Relaxed structures from a DFT study of the fcc Rh(111) / Rh2Si-terminated MnP-type RhSi(101) junction

They can include metastable forms and reference structures, such as a clean host or a free molecule. Learned potentials proposed many of the starting structures, and made any amorphous part.

One of the parted halves (60 Rh atoms, net moment 13.1 μB), relaxed in r2SCAN with the first 24 atoms held:
60
Lattice="8.2569 0 0 0 9.2895 0 0 0 36" pbc="T T F"
Rh 0 1.481 6.5
Rh 2.752 1.481 6.5
Rh 5.505 1.481 6.5
Rh 1.376 3.803 6.5
Rh 4.128 3.803 6.5
Rh 6.881 3.803 6.5
Rh 0 6.126 6.5
Rh 2.752 6.126 6.5
Rh 5.505 6.126 6.5
Rh 1.376 8.448 6.5
Rh 4.128 8.448 6.5
Rh 6.881 8.448 6.5
Rh 1.376 0.72 8.681
Rh 4.128 0.72 8.681
Rh 6.881 0.72 8.681
Rh 0 3.043 8.681
Rh 2.752 3.043 8.681
Rh 5.505 3.043 8.681
Rh 1.376 5.365 8.681
Rh 4.128 5.365 8.681
Rh 6.881 5.365 8.681
Rh 0 7.687 8.681
Rh 2.752 7.687 8.681
Rh 5.505 7.687 8.681
Rh 1.377 2.282 10.852
Rh 4.129 2.282 10.852
Rh 6.882 2.281 10.853
Rh 0.001 4.604 10.853
Rh 2.753 4.604 10.852
Rh 5.505 4.604 10.853
Rh 1.377 6.926 10.853
Rh 4.129 6.926 10.853
Rh 6.881 6.926 10.853
Rh 0.001 9.249 10.853
Rh 2.753 9.249 10.852
Rh 5.505 9.249 10.852
Rh 0.001 1.521 13.028
Rh 2.754 1.521 13.028
Rh 5.506 1.521 13.028
Rh 1.377 3.844 13.028
Rh 4.13 3.843 13.028
Rh 6.882 3.843 13.028
Rh 0.001 6.166 13.028
Rh 2.753 6.165 13.028
Rh 5.506 6.166 13.028
Rh 1.377 8.488 13.028
Rh 4.13 8.488 13.028
Rh 6.882 8.488 13.028
Rh 1.378 0.763 15.164
Rh 4.131 0.764 15.164
Rh 6.882 0.764 15.164
Rh 0.002 3.086 15.164
Rh 2.753 3.086 15.164
Rh 5.506 3.086 15.164
Rh 1.377 5.408 15.165
Rh 4.13 5.408 15.164
Rh 6.882 5.409 15.164
Rh 0.002 7.731 15.165
Rh 2.753 7.731 15.164
Rh 5.506 7.73 15.164

One of the parted halves (36 Rh and 36 Si atoms), relaxed in r2SCAN with the first 36 atoms held:
72
Lattice="8.2569 0 0 0 9.2895 0 0 0 36" pbc="T T F"
Si 4.464 2.475 23.226
Si 4.464 5.572 23.226
Si 4.464 8.668 23.226
Si 0.883 2.475 23.705
Si 0.883 5.572 23.705
Si 0.883 8.668 23.705
Rh 2.681 0.927 23.946
Rh 2.681 4.024 23.946
Rh 2.681 7.12 23.946
Rh 6.779 2.475 23.966
Rh 6.779 5.572 23.966
Rh 6.779 8.668 23.966
Rh 0.448 0.927 25.651
Rh 4.545 2.475 25.671
Rh 0.448 4.024 25.651
Rh 4.545 5.572 25.671
Rh 0.448 7.12 25.651
Rh 4.545 8.668 25.671
Si 6.343 0.927 25.912
Si 6.343 4.024 25.912
Si 6.343 7.12 25.912
Si 2.763 0.927 26.392
Si 2.763 4.024 26.392
Si 2.763 7.12 26.392
Si 0.903 2.475 27.446
Si 0.903 5.572 27.446
Si 0.903 8.668 27.446
Si 5.58 2.475 27.925
Si 5.58 5.572 27.925
Si 5.58 8.668 27.925
Rh 7.378 0.927 28.166
Rh 3.218 2.475 28.186
Rh 7.378 4.024 28.166
Rh 3.218 5.572 28.186
Rh 7.378 7.12 28.166
Rh 3.218 8.668 28.186
Rh 7.639 0.929 17.299
Rh 3.472 2.474 17.313
Rh 7.639 4.024 17.299
Rh 3.473 5.571 17.313
Rh 7.639 7.121 17.299
Rh 3.472 8.667 17.313
Si 5.266 0.925 17.469
Si 5.266 4.022 17.467
Si 5.267 7.119 17.467
Si 1.693 0.927 17.915
Si 1.693 4.024 17.914
Si 1.693 7.12 17.914
Si 8.048 2.476 18.982
Si 8.048 5.573 18.982
Si 8.049 8.669 18.982
Si 4.461 2.474 19.488
Si 4.461 5.571 19.488
Si 4.461 8.667 19.488
Rh 6.248 0.926 19.74
Rh 6.248 4.023 19.739
Rh 6.248 7.119 19.739
Rh 2.09 2.477 19.767
Rh 2.091 5.573 19.767
Rh 2.091 8.669 19.767
Rh 4.015 0.928 21.44
Rh 8.105 2.476 21.447
Rh 4.015 4.024 21.44
Rh 8.105 5.572 21.447
Rh 4.015 7.121 21.44
Rh 8.105 8.669 21.447
Si 1.647 0.928 21.693
Si 1.647 4.024 21.693
Si 1.647 7.121 21.693
Si 6.331 0.927 22.178
Si 6.331 4.024 22.178
Si 6.331 7.12 22.178
